Relaxed surfaces of Sc2TeBi (P63/mmc)

Miller indices refer to the conventional cell with roughly a = 4.2 Å, c = 13.7 Å. A slab's termination, or an adsorbate's site, needn't be the most stable one. Unless it was free, the lattice is the bulk crystal's, which may come from another functional.

A (10-10) slab (6 Bi, 12 Sc and 6 Te atoms), relaxed in r2SCAN:
24
Lattice="4.2085 0 0 0 13.7812 0 0 0 27.049" pbc="T T F"
Te 2.104 10.336 7.609
Sc 0 8.672 8.927
Sc 0 12 8.927
Bi 2.104 0.132 9.681
Bi 2.104 6.758 9.681
Sc 0 1.555 11.159
Sc 0 5.335 11.159
Te 0 10.336 11.262
Te 2.104 3.445 12.226
Sc 2.104 8.54 12.322
Sc 2.104 12.132 12.322
Bi 0 0 13.525
Bi 0 6.891 13.525
Sc 2.104 1.65 14.727
Sc 2.104 5.241 14.727
Te 2.104 10.336 14.823
Te 0 3.445 15.787
Sc 0 8.446 15.89
Sc 0 12.226 15.89
Bi 2.104 7.023 17.368
Bi 2.104 13.649 17.368
Sc 0 1.781 18.122
Sc 0 5.109 18.122
Te 2.104 3.445 19.44

A (10-11) slab (6 Bi, 12 Sc and 6 Te atoms), relaxed in r2SCAN with the first 9 atoms held:
24
Lattice="4.2085 0 0 2.1043 14.255 0 0 0 26.7797" pbc="T T F"
Sc 2.104 2.868 11.561
Te 4.209 0.846 12.283
Bi 4.209 11.459 12.576
Te 2.104 7.818 12.87
Sc 4.209 5.795 13.592
Sc 2.104 12.768 14.179
Bi 2.104 3.866 14.338
Sc 4.209 9.219 14.497
Sc 4.209 1.936 15.084
Sc 4.209 11.156 8.338
Bi 2.104 12.969 8.771
Te 4.209 8.549 9.322
Sc 2.104 6.637 10.305
Bi 4.209 4.645 10.542
Sc 4.209 13.631 10.737
Sc 2.104 10.224 10.826
Te 4.209 14.221 15.679
Bi 2.104 10.427 16.225
Te 4.209 6.852 16.352
Sc 2.104 4.898 16.952
Sc 4.209 12.026 17.504
Bi 4.209 3.073 18.05
Sc 2.104 1.035 18.338
Te 2.104 13.322 19.187

A (20-21) slab (12 Bi, 24 Sc and 12 Te atoms), relaxed in r2SCAN with the first 22 atoms held:
48
Lattice="4.2085 0 0 2.1043 27.8024 0 0 0 28.2176" pbc="T T F"
Te 2.104 16.282 11.734
Sc 2.104 0.545 12.105
Sc 2.104 21.357 12.406
Bi 4.209 12.707 12.487
Sc 2.104 4.056 12.569
Sc 2.104 24.868 12.87
Te 2.104 9.132 13.24
Bi 4.209 19.538 13.391
Te 4.209 2.141 13.541
Sc 2.104 14.208 13.911
Sc 4.209 7.217 14.212
Bi 4.209 26.369 14.294
Sc 2.104 17.719 14.375
Sc 4.209 10.728 14.677
Te 2.104 22.794 15.047
Bi 2.104 5.398 15.197
Te 4.209 15.804 15.348
Sc 4.209 0.067 15.718
Sc 4.209 20.879 16.019
Bi 2.104 12.229 16.1
Sc 4.209 3.578 16.182
Sc 4.209 24.39 16.483
Te 2.104 23.736 7.959
Sc 4.209 11.873 8.281
Bi 2.104 13.725 8.516
Sc 4.209 21.902 9.043
Sc 4.209 25.23 9.481
Te 4.209 9.425 9.624
Bi 2.104 19.902 9.562
Sc 4.209 14.613 10.386
Bi 2.104 27.026 10.495
Sc 2.104 7.648 10.84
Sc 2.104 11.293 10.869
Sc 4.209 18.289 10.858
Bi 4.209 5.704 11.341
Te 4.209 23.259 11.558
Te 4.209 8.619 16.821
Te 2.104 1.679 17.029
Bi 2.104 19.186 17.24
Sc 4.209 13.846 17.377
Sc 2.104 6.749 17.663
Sc 4.209 17.203 17.819
Bi 2.104 25.723 18.092
Te 2.104 15.337 18.887
Bi 4.209 5.066 18.979
Sc 4.209 27.522 19.113
Sc 2.104 3.072 19.528
Te 4.209 1.228 20.618

A (10-12) slab (8 Bi, 16 Sc and 8 Te atoms), relaxed in r2SCAN:
32
Lattice="4.2085 0 0 0 15.5903 0 0 0 28.2791" pbc="T T F"
Sc 0 9.179 8.233
Te 0 6.464 8.718
Bi 0 2.472 9.127
Bi 2.104 10.8 9.072
Sc 2.104 4.447 9.365
Te 0 14.102 9.812
Sc 2.104 0.525 9.884
Sc 2.104 7.799 10.525
Sc 0 11.37 11.072
Te 2.104 5.157 12.118
Sc 0 3.013 12.237
Bi 0 8.723 12.434
Bi 2.104 0.998 12.684
Sc 0 14.489 12.686
Te 2.104 12.362 13.005
Sc 0 6.199 14.005
Sc 2.104 9.645 14.274
Te 0 3.481 15.274
Sc 2.104 1.355 15.593
Bi 0 14.845 15.595
Bi 2.104 7.12 15.845
Sc 2.104 12.831 16.043
Te 0 10.686 16.161
Sc 2.104 4.474 17.207
Sc 0 8.045 17.754
Sc 0 15.318 18.395
Te 2.104 1.742 18.467
Sc 0 11.397 18.914
Bi 0 5.044 19.207
Bi 2.104 13.372 19.153
Te 2.104 9.379 19.561
Sc 2.104 6.665 20.046
